Relaxed structures from a DFT study of an adlayer of N(CH3)2 on Si-terminated C54-TiSi2(111)

They can include metastable forms and reference structures, such as a clean host or a free molecule. Learned potentials proposed many of the starting structures, and made any amorphous part.

A slab (C8H24N4Si48Ti24), relaxed in rev-vdW-DF2 with the first 30 atoms held:
108
Lattice="11.8869 0 0 -3.2621 11.4608 0 0 0 25" pbc="T T F"
Si 0.07 2.651 6
Si 6.014 2.651 6
Si 2.945 6.471 6
Si 8.889 6.471 6
Si -0.123 10.292 6
Si 5.82 10.292 6
Si 3.042 1.896 6.934
Si 8.986 1.896 6.934
Si -0.026 5.716 6.934
Si 5.917 5.716 6.934
Si 2.849 9.536 6.934
Si 8.792 9.536 6.934
Ti 5.072 0.384 7.256
Ti 11.016 0.384 7.256
Ti 2.004 4.204 7.256
Ti 7.947 4.204 7.256
Ti -1.065 8.024 7.256
Ti 4.879 8.024 7.256
Ti -0.968 3.448 8.19
Ti 4.975 3.448 8.19
Ti 1.907 7.269 8.19
Ti 7.85 7.269 8.19
Ti -1.162 11.089 8.19
Ti 4.782 11.089 8.19
Si 1.062 1.936 8.512
Si 7.005 1.936 8.512
Si 3.937 5.757 8.512
Si 9.88 5.757 8.512
Si 0.868 9.577 8.512
Si 6.812 9.577 8.512
Si 0.918 5.011 9.448
Si 6.882 5.029 9.445
Si -2.151 8.838 9.439
Si 3.792 8.844 9.445
Si 3.99 1.204 9.454
Si 9.935 1.202 9.455
Si 2.918 3.454 9.701
Si 8.871 3.45 9.712
Si -0.148 7.275 9.713
Si 5.796 7.277 9.748
Si 2.724 11.097 9.733
Si 8.67 11.091 9.73
Si -0.076 2.671 10.56
Si 5.895 2.671 10.55
Si 2.843 6.535 10.576
Si 8.786 6.516 10.594
Si -0.214 10.372 10.603
Si 5.731 10.374 10.571
Ti 1.964 1.185 11.076
Ti 7.921 1.18 11.099
Ti -1.067 4.998 11.14
Ti 4.886 4.99 11.095
Ti 1.807 8.836 11.124
Ti 7.746 8.826 11.101
Ti 1.884 4.199 11.885
Ti 7.843 4.241 11.868
Ti -1.191 7.982 11.907
Ti 4.947 0.407 11.968
Ti 10.915 0.405 11.971
Ti 4.797 7.988 12.034
Si 3.865 2.718 12.166
Si 9.791 2.728 12.214
Si 0.892 6.539 12.198
Si 6.903 6.536 12.199
Si -2.172 10.351 12.16
Si 3.773 10.368 12.171
Si 0.226 2.634 12.933
Si 6.185 2.641 12.918
Si 3.212 6.092 12.923
Si 6.114 9.971 12.922
Si 0.189 9.92 12.969
Si 9.198 6.241 13.2
H 2.162 0.803 14.067
N 4.094 7.098 14.141
N 6.868 11.121 14.104
N 0.791 11.283 14.053
H 8.452 0.958 14.231
H 5.587 5.599 14.397
H 2.47 8.413 14.413
H 8.435 9.735 14.514
H 2.69 10.491 14.58
C 3.021 0.633 14.728
C 9.252 0.562 14.871
N 9.36 5.944 14.915
H 3.444 1.613 15.008
H 7.89 4.442 14.986
C 5.095 6.395 14.971
C 3.282 7.969 15
C 7.865 10.527 15.02
C 1.859 11.031 15.039
H -1.01 7.384 15.111
H 9.84 1.41 15.26
H 5.866 7.108 15.31
H 5.506 0.541 15.396
H 3.912 8.774 15.418
H 8.568 11.308 15.357
H 2.671 0.12 15.644
C 8.645 4.91 15.636
H 8.796 0.025 15.726
C -1.518 6.615 15.713
H 2.842 7.396 15.838
H 4.608 5.944 15.856
H 7.364 10.094 15.907
H 1.476 10.461 15.909
H 9.334 4.111 15.981
H -0.751 5.901 16.076
H 8.136 5.323 16.529
H -1.969 7.105 16.598

A slab (C8H24N4Si48Ti24), relaxed in rev-vdW-DF2 with the first 30 atoms held:
108
Lattice="11.8869 0 0 -3.2621 11.4608 0 0 0 25" pbc="T T F"
Si 0.07 2.651 6
Si 6.014 2.651 6
Si 2.945 6.471 6
Si 8.889 6.471 6
Si -0.123 10.292 6
Si 5.82 10.292 6
Si 3.042 1.896 6.934
Si 8.986 1.896 6.934
Si -0.026 5.716 6.934
Si 5.917 5.716 6.934
Si 2.849 9.536 6.934
Si 8.792 9.536 6.934
Ti 5.072 0.384 7.256
Ti 11.016 0.384 7.256
Ti 2.004 4.204 7.256
Ti 7.947 4.204 7.256
Ti -1.065 8.024 7.256
Ti 4.879 8.024 7.256
Ti -0.968 3.448 8.19
Ti 4.975 3.448 8.19
Ti 1.907 7.269 8.19
Ti 7.85 7.269 8.19
Ti -1.162 11.089 8.19
Ti 4.782 11.089 8.19
Si 1.062 1.936 8.512
Si 7.005 1.936 8.512
Si 3.937 5.757 8.512
Si 9.88 5.757 8.512
Si 0.868 9.577 8.512
Si 6.812 9.577 8.512
Si 0.917 5.011 9.448
Si 6.882 5.029 9.445
Si -2.151 8.838 9.439
Si 3.791 8.844 9.445
Si 3.99 1.205 9.454
Si 9.935 1.202 9.455
Si 2.918 3.454 9.701
Si 8.871 3.45 9.713
Si -0.148 7.275 9.713
Si 5.795 7.277 9.747
Si 2.724 11.097 9.733
Si 8.67 11.092 9.73
Si -0.076 2.671 10.56
Si 5.895 2.671 10.551
Si 2.842 6.535 10.576
Si 8.787 6.516 10.592
Si -0.214 10.372 10.603
Si 5.731 10.374 10.572
Ti 1.964 1.185 11.076
Ti 7.921 1.18 11.099
Ti -1.068 4.998 11.142
Ti 4.885 4.99 11.094
Ti 1.807 8.837 11.124
Ti 7.746 8.825 11.103
Ti 1.884 4.199 11.885
Ti 7.844 4.242 11.869
Ti -1.191 7.983 11.907
Ti 4.947 0.408 11.968
Ti 10.915 0.405 11.971
Ti 4.796 7.99 12.033
Si 3.865 2.719 12.166
Si 9.791 2.728 12.216
Si 0.891 6.54 12.2
Si 6.897 6.534 12.192
Si -2.172 10.351 12.16
Si 3.772 10.369 12.172
Si 0.226 2.633 12.933
Si 6.186 2.642 12.919
Si 3.212 6.093 12.923
Si 6.113 9.972 12.922
Si 0.189 9.922 12.969
Si 9.189 6.252 13.199
H 2.163 0.805 14.068
N 4.094 7.099 14.14
N 6.87 11.12 14.104
N 0.791 11.284 14.053
H 8.456 0.96 14.235
H 5.588 5.6 14.394
H 2.47 8.412 14.415
H 8.434 9.73 14.511
H 2.689 10.489 14.581
C 3.022 0.634 14.728
C 9.256 0.561 14.873
N 9.321 5.987 14.922
H 3.446 1.614 15.008
H 7.878 4.459 14.989
C 5.097 6.396 14.969
C 3.284 7.969 15.001
C 7.867 10.523 15.018
C 1.858 11.031 15.04
H -1.086 7.465 15.123
H 9.846 1.408 15.263
H 5.869 7.11 15.306
H 5.507 0.54 15.397
H 3.914 8.774 15.418
H 8.572 11.302 15.355
H 2.671 0.122 15.645
C 8.606 4.957 15.648
H 8.8 0.025 15.728
C -1.598 6.703 15.732
H 2.846 7.395 15.839
H 4.613 5.945 15.855
H 7.367 10.09 15.906
H 1.475 10.461 15.91
H 9.3 4.181 16.032
H -0.83 6.017 16.142
H 8.064 5.382 16.517
H 9.798 7.21 16.586

A slab (C10H30N5Si48Ti24), relaxed in rev-vdW-DF2 with the first 30 atoms held:
117
Lattice="11.8869 0 0 -3.2621 11.4608 0 0 0 25" pbc="T T F"
Si 0.07 2.651 6
Si 6.014 2.651 6
Si 2.945 6.471 6
Si 8.889 6.471 6
Si -0.123 10.292 6
Si 5.82 10.292 6
Si 3.042 1.896 6.934
Si 8.986 1.896 6.934
Si -0.026 5.716 6.934
Si 5.917 5.716 6.934
Si 2.849 9.536 6.934
Si 8.792 9.536 6.934
Ti 5.072 0.384 7.256
Ti 11.016 0.384 7.256
Ti 2.004 4.204 7.256
Ti 7.947 4.204 7.256
Ti -1.065 8.024 7.256
Ti 4.879 8.024 7.256
Ti -0.968 3.448 8.19
Ti 4.975 3.448 8.19
Ti 1.907 7.269 8.19
Ti 7.85 7.269 8.19
Ti -1.162 11.089 8.19
Ti 4.782 11.089 8.19
Si 1.062 1.936 8.512
Si 7.005 1.936 8.512
Si 3.937 5.757 8.512
Si 9.88 5.757 8.512
Si 0.868 9.577 8.512
Si 6.812 9.577 8.512
Si 4 1.212 9.45
Si 6.857 5.023 9.446
Si 3.796 8.837 9.446
Si 9.928 1.201 9.453
Si 0.916 5.014 9.453
Si -2.15 8.849 9.454
Si 2.924 3.456 9.74
Si 8.866 3.457 9.723
Si -0.142 7.265 9.703
Si 5.798 7.278 9.741
Si 2.735 11.093 9.71
Si 8.662 11.098 9.734
Si -0.222 10.342 10.539
Si -0.05 2.725 10.57
Si 5.907 2.701 10.588
Si 2.839 6.542 10.56
Si 8.765 6.508 10.575
Si 5.7 10.364 10.563
Ti 1.995 1.176 11.125
Ti 7.939 1.196 11.136
Ti 4.865 5.002 11.119
Ti 1.804 8.825 11.096
Ti 7.729 8.804 11.111
Ti -1.077 5.029 11.152
Ti 4.986 0.412 11.873
Ti 7.818 4.191 11.902
Ti -1.163 8.027 11.868
Ti 10.914 0.389 12.002
Ti 1.923 4.192 12.006
Ti 4.775 8.025 12.001
Si -2.254 10.315 12.143
Si 3.997 2.698 12.194
Si 9.874 2.758 12.234
Si 6.845 6.509 12.203
Si 0.874 6.563 12.188
Si 3.738 10.394 12.208
Si 0.312 2.375 12.919
Si 3.185 6.186 12.911
Si 6.06 10.007 12.909
Si 0.061 10.21 12.899
Si 9.124 6.339 13.123
Si 6.271 2.48 13.191
N 1.166 3.429 14.122
N 3.954 7.304 14.111
N 6.922 11.046 14.117
H 2.331 8.671 14.23
H 8.603 0.981 14.338
H -0.412 4.835 14.32
H 8.373 9.519 14.436
H 2.622 1.913 14.458
H 5.452 5.855 14.517
H -0.67 7.457 14.661
C 9.394 0.516 14.937
H 4.793 0.7 14.871
N 6.308 2.159 14.919
C 0.374 4.371 14.928
N 9.34 6.514 14.865
C 3.103 8.232 14.875
C 2.142 2.744 14.993
C 4.92 6.67 15.027
C 7.898 10.348 14.979
H 7.922 3.457 15.242
H 10.05 1.31 15.335
H 2.928 3.454 15.306
H 1.033 5.164 15.322
H 3.721 9.051 15.283
H 8.686 11.052 15.299
H 7.512 5.635 15.384
C -1.444 7.272 15.426
H 5.659 7.418 15.362
C 5.468 1.19 15.59
H 2.613 7.706 15.717
C 7.189 2.873 15.819
H -0.1 3.85 15.783
H -1.774 8.257 15.815
H 5.668 11.444 15.79
H 1.641 2.344 15.895
C 8.35 6.158 15.858
H 4.403 6.258 15.915
H 7.395 9.943 15.878
H 6.077 0.397 16.073
H -0.976 6.721 16.266
H 4.852 1.664 16.381
H 7.955 7.057 16.375
H 7.743 2.173 16.474
H 6.631 3.567 16.481
H 8.78 5.494 16.635

A slab (C10H30N5Si48Ti24), relaxed in rev-vdW-DF2 with the first 30 atoms held:
117
Lattice="11.8869 0 0 -3.2621 11.4608 0 0 0 25" pbc="T T F"
Si 0.07 2.651 6
Si 6.014 2.651 6
Si 2.945 6.471 6
Si 8.889 6.471 6
Si -0.123 10.292 6
Si 5.82 10.292 6
Si 3.042 1.896 6.934
Si 8.986 1.896 6.934
Si -0.026 5.716 6.934
Si 5.917 5.716 6.934
Si 2.849 9.536 6.934
Si 8.792 9.536 6.934
Ti 5.072 0.384 7.256
Ti 11.016 0.384 7.256
Ti 2.004 4.204 7.256
Ti 7.947 4.204 7.256
Ti -1.065 8.024 7.256
Ti 4.879 8.024 7.256
Ti -0.968 3.448 8.19
Ti 4.975 3.448 8.19
Ti 1.907 7.269 8.19
Ti 7.85 7.269 8.19
Ti -1.162 11.089 8.19
Ti 4.782 11.089 8.19
Si 1.062 1.936 8.512
Si 7.005 1.936 8.512
Si 3.937 5.757 8.512
Si 9.88 5.757 8.512
Si 0.868 9.577 8.512
Si 6.812 9.577 8.512
Si 9.934 1.196 9.446
Si 3.792 8.836 9.45
Si 3.984 1.209 9.455
Si 0.912 5.023 9.454
Si 6.875 5.037 9.452
Si -2.153 8.847 9.45
Si 2.912 3.459 9.735
Si 8.869 3.451 9.706
Si -0.147 7.28 9.728
Si 5.796 7.278 9.734
Si 2.732 11.087 9.711
Si 8.675 11.098 9.742
Si 5.909 2.694 10.541
Si -0.044 2.726 10.56
Si 2.823 6.54 10.565
Si 8.787 6.523 10.581
Si -0.24 10.334 10.578
Si 5.711 10.358 10.567
Ti 1.977 1.169 11.117
Ti 7.942 1.182 11.098
Ti -1.08 5.012 11.147
Ti 4.86 4.99 11.111
Ti 1.807 8.842 11.138
Ti 7.737 8.818 11.122
Ti 4.953 0.381 11.881
Ti 7.864 4.228 11.872
Ti -1.199 8.014 11.912
Ti 10.925 0.387 12.002
Ti 1.9 4.221 12.001
Ti 4.8 8.018 12.004
Si 3.878 2.683 12.146
Si 9.877 2.744 12.184
Si 6.851 6.506 12.159
Si 0.862 6.59 12.232
Si -2.154 10.33 12.198
Si 3.748 10.392 12.209
Si 0.303 2.393 12.915
Si 6.195 2.563 12.901
Si 3.186 6.212 12.918
Si 6.074 10.014 12.923
Si 0.154 10.111 13.136
Si 9.117 6.296 13.198
N 1.147 3.454 14.121
N 4.082 7.237 14.117
N 6.865 11.138 14.111
H 8.486 1.021 14.246
H -0.438 4.862 14.324
H 5.521 5.692 14.417
H 2.543 8.684 14.367
H 2.611 1.946 14.466
H 8.413 9.738 14.5
H 8.608 3.896 14.677
H 4.824 0.336 14.888
C 9.277 0.602 14.881
C 0.349 4.394 14.928
N 9.015 5.947 14.931
N 0.416 10.032 14.869
C 2.124 2.775 14.997
C 5.058 6.523 14.966
C 3.329 8.188 14.951
C 7.858 10.53 15.019
H -0.551 8.192 15.101
H 9.891 1.432 15.27
H 2.902 3.491 15.315
H 1.004 5.191 15.323
H 5.855 7.22 15.28
H 4.016 8.959 15.343
H 8.579 11.298 15.351
C 8.575 4.671 15.459
H 9.234 7.957 15.486
C 1.148 11.054 15.589
H 8.809 0.077 15.736
C -0.13 8.999 15.72
H -0.12 3.87 15.782
H 7.536 4.717 15.848
H 2.865 7.664 15.809
H 1.62 2.374 15.898
H 4.56 6.121 15.87
C 9.017 6.985 15.941
H 7.359 10.098 15.908
H 1.992 10.618 16.162
H 3.761 0.129 16.312
H 9.228 4.345 16.294
H 8.028 7.055 16.442
H 0.656 8.557 16.364
H -0.926 9.385 16.39
H 9.77 6.79 16.731

A slab (C10H30N5Si48Ti24), relaxed in rev-vdW-DF2 with the first 30 atoms held:
117
Lattice="11.8869 0 0 -3.2621 11.4608 0 0 0 25" pbc="T T F"
Si 0.07 2.651 6
Si 6.014 2.651 6
Si 2.945 6.471 6
Si 8.889 6.471 6
Si -0.123 10.292 6
Si 5.82 10.292 6
Si 3.042 1.896 6.934
Si 8.986 1.896 6.934
Si -0.026 5.716 6.934
Si 5.917 5.716 6.934
Si 2.849 9.536 6.934
Si 8.792 9.536 6.934
Ti 5.072 0.384 7.256
Ti 11.016 0.384 7.256
Ti 2.004 4.204 7.256
Ti 7.947 4.204 7.256
Ti -1.065 8.024 7.256
Ti 4.879 8.024 7.256
Ti -0.968 3.448 8.19
Ti 4.975 3.448 8.19
Ti 1.907 7.269 8.19
Ti 7.85 7.269 8.19
Ti -1.162 11.089 8.19
Ti 4.782 11.089 8.19
Si 1.062 1.936 8.512
Si 7.005 1.936 8.512
Si 3.937 5.757 8.512
Si 9.88 5.757 8.512
Si 0.868 9.577 8.512
Si 6.812 9.577 8.512
Si 3.993 1.205 9.435
Si 9.921 1.2 9.434
Si 6.861 5.019 9.447
Si -2.162 8.84 9.447
Si 3.805 8.842 9.446
Si 0.918 5.029 9.453
Si 2.916 3.46 9.732
Si 8.864 3.457 9.737
Si -0.159 7.275 9.72
Si 5.803 7.27 9.713
Si 2.729 11.095 9.737
Si 8.661 11.107 9.696
Si -0.01 2.727 10.616
Si 5.928 2.731 10.57
Si 2.838 6.486 10.556
Si 8.759 6.551 10.58
Si 5.706 10.328 10.58
Si -0.226 10.351 10.551
Ti 2.018 1.189 11.092
Ti 7.941 1.162 11.116
Ti -1.107 5.008 11.09
Ti 4.86 4.998 11.11
Ti 1.801 8.793 11.096
Ti 7.725 8.84 11.11
Ti 10.875 0.329 11.89
Ti 4.807 8.053 11.882
Ti 4.989 0.355 12.014
Ti 1.877 4.21 11.976
Ti 7.874 4.198 12.021
Ti -1.197 8.041 11.964
Si 9.941 2.677 12.137
Si 0.804 6.51 12.134
Si -2.181 10.381 12.149
Si 3.967 2.724 12.151
Si 6.814 6.554 12.195
Si 3.777 10.32 12.154
Si 6.293 2.325 12.92
Si 9.193 6.169 12.936
Si 3.129 6.448 12.927
Si 0.156 9.953 12.89
Si 0.469 2.148 12.965
Si 6.009 10.214 13.209
N 1.035 3.466 14.105
N 7.064 3.454 14.114
N -2.062 7.47 14.059
H 7.934 8.446 14.096
N 1.029 10.918 14.143
H -0.87 4.398 14.239
H 5.413 4.788 14.237
H 2.661 0.751 14.443
H 2.521 9.416 14.368
H 8.622 2.06 14.511
H 3.02 2.829 14.522
H -0.153 6.691 14.571
C 8.809 8.293 14.736
C -0.052 4.069 14.893
C 6.197 4.367 14.88
C 3.481 0.307 15.018
C 8.041 2.833 15.031
C 2.163 3.272 15.035
C -0.992 7.214 15.038
H 4.701 8.403 14.999
H 9.237 9.281 14.982
N 5.977 10.074 14.963
C 2.041 10.212 14.952
H 10.537 0.245 15.205
H 6.799 5.2 15.284
H 2.819 10.923 15.279
H 4.106 1.11 15.446
H 8.736 3.605 15.406
H 2.475 4.26 15.416
H -0.618 8.185 15.411
H 0.343 4.929 15.451
H -0.453 3.341 15.626
H 5.722 3.832 15.726
H 8.482 7.803 15.673
C 5.281 9.033 15.692
H 1.57 9.76 15.847
C 6.731 10.97 15.818
H 7.524 2.373 15.895
H 1.872 2.638 15.896
H -1.369 6.632 15.902
H -0.211 11.179 15.853
H 5.992 8.374 16.233
H 4.589 9.459 16.446
H 7.47 10.42 16.436
H 9.326 0.057 16.515

A slab (C10H30N5Si48Ti24), relaxed in rev-vdW-DF2 with the first 30 atoms held:
117
Lattice="11.8869 0 0 -3.2621 11.4608 0 0 0 25" pbc="T T F"
Si 0.07 2.651 6
Si 6.014 2.651 6
Si 2.945 6.471 6
Si 8.889 6.471 6
Si -0.123 10.292 6
Si 5.82 10.292 6
Si 3.042 1.896 6.934
Si 8.986 1.896 6.934
Si -0.026 5.716 6.934
Si 5.917 5.716 6.934
Si 2.849 9.536 6.934
Si 8.792 9.536 6.934
Ti 5.072 0.384 7.256
Ti 11.016 0.384 7.256
Ti 2.004 4.204 7.256
Ti 7.947 4.204 7.256
Ti -1.065 8.024 7.256
Ti 4.879 8.024 7.256
Ti -0.968 3.448 8.19
Ti 4.975 3.448 8.19
Ti 1.907 7.269 8.19
Ti 7.85 7.269 8.19
Ti -1.162 11.089 8.19
Ti 4.782 11.089 8.19
Si 1.062 1.936 8.512
Si 7.005 1.936 8.512
Si 3.937 5.757 8.512
Si 9.88 5.757 8.512
Si 0.868 9.577 8.512
Si 6.812 9.577 8.512
Si 3.99 1.204 9.448
Si -2.139 8.839 9.437
Si 3.783 8.836 9.431
Si 9.941 1.215 9.458
Si 0.924 5.016 9.461
Si 6.862 5.027 9.455
Si 2.929 3.453 9.718
Si 8.862 3.458 9.732
Si -0.135 7.265 9.711
Si 5.791 7.287 9.698
Si 2.725 11.101 9.736
Si 8.667 11.098 9.73
Si -0.036 2.696 10.569
Si 5.901 2.742 10.584
Si 2.814 6.495 10.588
Si 8.754 6.499 10.556
Si -0.207 10.374 10.57
Si 5.745 10.364 10.598
Ti 1.989 1.183 11.112
Ti 7.919 1.183 11.104
Ti 4.858 5.029 11.117
Ti 1.808 8.804 11.102
Ti 7.771 8.814 11.086
Ti -1.093 5.013 11.175
Ti 1.926 4.237 11.894
Ti -1.151 8.007 11.878
Ti 4.724 7.956 11.879
Ti 4.992 0.369 12.023
Ti 10.911 0.373 11.99
Ti 7.82 4.24 11.965
Si 3.803 10.318 12.144
Si 3.944 2.736 12.195
Si 9.822 2.692 12.158
Si 0.882 6.517 12.218
Si 6.848 6.572 12.208
Si -2.163 10.354 12.15
Si 6.324 2.334 12.93
Si 0.269 2.599 12.94
Si 6.151 9.803 12.932
Si 0.136 9.943 12.922
Si 9.129 6.274 13.06
Si 3.133 6.399 13.219
N 6.947 3.62 14.064
H 5.061 4.607 14.095
N 6.925 10.966 14.102
N 0.95 11.057 14.107
H 8.452 0.688 14.319
H 2.585 0.956 14.263
H 8.595 9.69 14.445
H 2.478 9.62 14.478
H 8.844 2.818 14.577
H -0.583 5.415 14.622
C 5.92 4.424 14.749
N 9.452 6.397 14.793
C 9.27 0.293 14.934
C 3.367 0.513 14.894
H 1.784 4.642 15.027
H 6.345 5.396 15.044
N 3.127 6.259 14.97
C 1.931 10.415 15.005
C 7.987 10.432 14.978
C 7.991 3.304 15.057
H 7.669 7.421 15.226
H 4.484 7.845 15.192
H 3.988 1.33 15.301
H 8.644 11.258 15.303
H 9.821 1.129 15.395
C -1.195 5.925 15.38
H 2.659 11.168 15.357
H 8.349 4.246 15.498
H 5.566 3.899 15.658
C 2.391 5.254 15.711
C 8.574 7.056 15.736
H 5.578 11.132 15.744
H -0.371 11.437 15.736
H -0.599 6.759 15.802
C 3.916 7.135 15.814
H 7.595 2.657 15.864
H 1.422 9.974 15.884
H 7.545 9.957 15.874
H -1.397 5.206 16.2
H 9.075 7.918 16.219
H 3.076 4.572 16.257
H 4.636 6.565 16.436
H 1.719 5.718 16.46
H 8.261 6.365 16.546
H 3.271 7.714 16.507

A slab (C14H42N7Si48Ti24), relaxed in rev-vdW-DF2 with the first 30 atoms held:
135
Lattice="11.8869 0 0 -3.2621 11.4608 0 0 0 25" pbc="T T F"
Si 0.07 2.651 6
Si 6.014 2.651 6
Si 2.945 6.471 6
Si 8.889 6.471 6
Si -0.123 10.292 6
Si 5.82 10.292 6
Si 3.042 1.896 6.934
Si 8.986 1.896 6.934
Si -0.026 5.716 6.934
Si 5.917 5.716 6.934
Si 2.849 9.536 6.934
Si 8.792 9.536 6.934
Ti 5.072 0.384 7.256
Ti 11.016 0.384 7.256
Ti 2.004 4.204 7.256
Ti 7.947 4.204 7.256
Ti -1.065 8.024 7.256
Ti 4.879 8.024 7.256
Ti -0.968 3.448 8.19
Ti 4.975 3.448 8.19
Ti 1.907 7.269 8.19
Ti 7.85 7.269 8.19
Ti -1.162 11.089 8.19
Ti 4.782 11.089 8.19
Si 1.062 1.936 8.512
Si 7.005 1.936 8.512
Si 3.937 5.757 8.512
Si 9.88 5.757 8.512
Si 0.868 9.577 8.512
Si 6.812 9.577 8.512
Si 0.906 5.022 9.448
Si 3.796 8.844 9.442
Si -2.138 8.853 9.447
Si 3.976 1.212 9.453
Si 9.961 1.206 9.465
Si 6.864 5.023 9.454
Si 8.895 3.451 9.724
Si -0.13 7.271 9.71
Si 5.799 7.275 9.72
Si 2.721 11.095 9.701
Si 8.684 11.095 9.746
Si 2.922 3.479 9.752
Si 8.786 6.523 10.549
Si -0.057 2.711 10.626
Si 5.902 2.703 10.562
Si 2.857 6.562 10.615
Si -0.254 10.352 10.584
Si 5.721 10.383 10.552
Ti 7.95 1.219 11.137
Ti 4.875 5.005 11.148
Ti 1.795 8.841 11.067
Ti 7.757 8.812 11.115
Ti 1.982 1.195 11.168
Ti -1.063 5.034 11.157
Ti 4.958 0.357 11.894
Ti 7.854 4.181 11.873
Ti -1.146 8.028 11.876
Ti 10.905 0.372 11.985
Ti 4.761 8.006 11.957
Ti 1.885 4.123 12.056
Si 4.004 2.677 12.167
Si 6.868 6.5 12.174
Si 0.97 6.591 12.204
Si -2.145 10.337 12.217
Si 3.748 10.376 12.159
Si 9.985 2.75 12.299
Si 6.078 9.924 12.858
Si 6.298 2.414 13.091
Si 3.207 6.062 13.108
Si 9.119 6.288 13.071
Si 0.37 2.296 13.237
Si 0.134 10.123 13.172
N 4 7.423 14.034
N 6.776 11.033 14.086
H 8.292 0.77 14.184
H 2.231 8.586 14.155
N 2.672 4.848 14.333
H 4.619 4.036 14.514
H 8.351 9.67 14.479
H 2.54 1.092 14.579
H 8.222 3.739 14.648
H 5.707 6.249 14.556
H 0.913 5.949 14.745
C 9.072 0.378 14.846
N 6.537 2.496 14.834
H -1.093 4.819 14.797
N 9.235 6.205 14.84
C 3.117 8.348 14.753
H -1.522 8.471 14.799
N 0.129 9.762 14.899
N 0.652 1.943 14.969
C 5.054 7.022 14.983
H 3.661 9.284 14.971
C 7.721 10.39 15.015
C 3.678 4.087 15.076
H 7.708 7.593 15.144
C 1.606 5.261 15.249
H 5.668 7.907 15.223
H 9.579 1.222 15.324
H 4.858 1.371 15.348
H 3.333 3.067 15.265
H 1.89 10.81 15.312
C 1.824 1.213 15.406
C 7.536 3.357 15.421
C 10.205 5.392 15.527
C -0.834 8.903 15.54
H 8.368 11.151 15.465
H 1.042 4.382 15.586
H 5.329 11.225 15.634
H 10.779 2.811 15.724
C 8.356 6.929 15.725
H 2.793 7.903 15.713
H 1.569 0.197 15.769
C 5.727 1.835 15.826
H 7.176 9.865 15.825
C 1.058 10.335 15.845
H 7.074 4.228 15.93
H 4.613 6.646 15.926
C -0.207 2.297 16.078
H 3.881 4.563 16.055
H 2.023 5.77 16.141
H -0.99 6.001 16.142
H -0.329 8.066 16.066
H 2.322 1.733 16.248
H 8.134 2.813 16.179
H 9.709 4.679 16.215
H 7.714 6.246 16.32
H -1.43 9.452 16.3
H 6.297 1.048 16.362
H 8.926 7.547 16.447
H 1.471 9.555 16.513
H 0.576 11.092 16.497
H 5.364 2.552 16.59
H 11.367 1.405 16.659
H 0.31 2.966 16.799

A slab (C14H42N7Si48Ti24), relaxed in rev-vdW-DF2 with the first 30 atoms held:
135
Lattice="11.8869 0 0 -3.2621 11.4608 0 0 0 25" pbc="T T F"
Si 0.07 2.651 6
Si 6.014 2.651 6
Si 2.945 6.471 6
Si 8.889 6.471 6
Si -0.123 10.292 6
Si 5.82 10.292 6
Si 3.042 1.896 6.934
Si 8.986 1.896 6.934
Si -0.026 5.716 6.934
Si 5.917 5.716 6.934
Si 2.849 9.536 6.934
Si 8.792 9.536 6.934
Ti 5.072 0.384 7.256
Ti 11.016 0.384 7.256
Ti 2.004 4.204 7.256
Ti 7.947 4.204 7.256
Ti -1.065 8.024 7.256
Ti 4.879 8.024 7.256
Ti -0.968 3.448 8.19
Ti 4.975 3.448 8.19
Ti 1.907 7.269 8.19
Ti 7.85 7.269 8.19
Ti -1.162 11.089 8.19
Ti 4.782 11.089 8.19
Si 1.062 1.936 8.512
Si 7.005 1.936 8.512
Si 3.937 5.757 8.512
Si 9.88 5.757 8.512
Si 0.868 9.577 8.512
Si 6.812 9.577 8.512
Si 0.905 5.023 9.448
Si 3.796 8.844 9.442
Si -2.139 8.853 9.447
Si 3.975 1.212 9.453
Si 9.961 1.206 9.465
Si 6.865 5.023 9.455
Si 8.895 3.451 9.724
Si -0.131 7.272 9.709
Si 5.799 7.275 9.721
Si 2.72 11.095 9.702
Si 8.684 11.095 9.746
Si 2.921 3.479 9.752
Si 8.785 6.524 10.549
Si -0.059 2.711 10.627
Si 5.9 2.701 10.561
Si 2.859 6.562 10.615
Si -0.254 10.352 10.585
Si 5.719 10.382 10.551
Ti 7.949 1.218 11.138
Ti 4.875 5.003 11.149
Ti 1.795 8.84 11.066
Ti 7.756 8.814 11.117
Ti 1.981 1.195 11.165
Ti -1.064 5.035 11.155
Ti 4.956 0.357 11.895
Ti 7.853 4.181 11.872
Ti -1.148 8.027 11.876
Ti 10.905 0.372 11.984
Ti 4.761 8.006 11.958
Ti 1.881 4.123 12.056
Si 3.999 2.677 12.167
Si 6.869 6.501 12.173
Si 0.97 6.593 12.2
Si -2.143 10.338 12.22
Si 3.744 10.376 12.161
Si 9.984 2.752 12.301
Si 6.07 9.933 12.859
Si 6.292 2.427 13.092
Si 3.205 6.057 13.109
Si 9.12 6.283 13.072
Si 0.37 2.294 13.238
Si 0.139 10.116 13.174
N 4.006 7.414 14.034
N 6.768 11.044 14.084
H 8.284 0.783 14.174
H 2.243 8.584 14.163
N 2.653 4.85 14.333
H 4.585 4.007 14.529
H 5.706 6.227 14.549
H 8.338 9.679 14.487
H 2.542 1.075 14.558
H 8.142 3.803 14.694
H 0.894 5.96 14.731
C 9.071 0.405 14.836
N 6.503 2.497 14.838
H -1.111 4.792 14.799
N 9.228 6.189 14.841
C 3.129 8.34 14.758
H -1.547 8.475 14.776
N 0.125 9.739 14.899
N 0.661 1.933 14.969
C 5.06 7.003 14.98
H 3.678 9.274 14.978
C 7.701 10.395 15.021
C 3.643 4.08 15.086
H 7.718 7.596 15.144
C 1.582 5.271 15.241
H 5.679 7.883 15.22
H 4.842 1.325 15.3
H 9.582 1.261 15.291
H 3.279 3.067 15.283
H 1.893 10.762 15.343
C 1.826 1.181 15.387
C 7.478 3.363 15.455
C 10.187 5.365 15.529
C -0.854 8.884 15.524
H 8.343 11.152 15.484
H 1.015 4.396 15.579
H 5.335 11.269 15.642
H 1.564 0.159 15.723
C 8.351 6.917 15.726
H 2.806 7.894 15.717
C 5.692 1.8 15.804
H 10.809 2.82 15.751
H 7.146 9.864 15.82
H 4.618 6.628 15.922
C 1.048 10.294 15.861
H 6.99 4.194 16.006
H -0.364 8.031 16.038
C -0.181 2.289 16.09
H 3.851 4.561 16.062
H 1.997 5.782 16.134
H 2.329 1.676 16.241
H 8.102 2.809 16.185
H 9.681 4.652 16.21
H -1.007 5.964 16.152
H 6.27 1.014 16.334
H 7.694 6.238 16.308
H -1.442 9.431 16.291
H 8.925 7.52 16.457
H 1.442 9.503 16.527
H 0.566 11.051 16.512
H 5.3 2.492 16.575
H 11.383 1.397 16.665
H 0.354 2.942 16.812
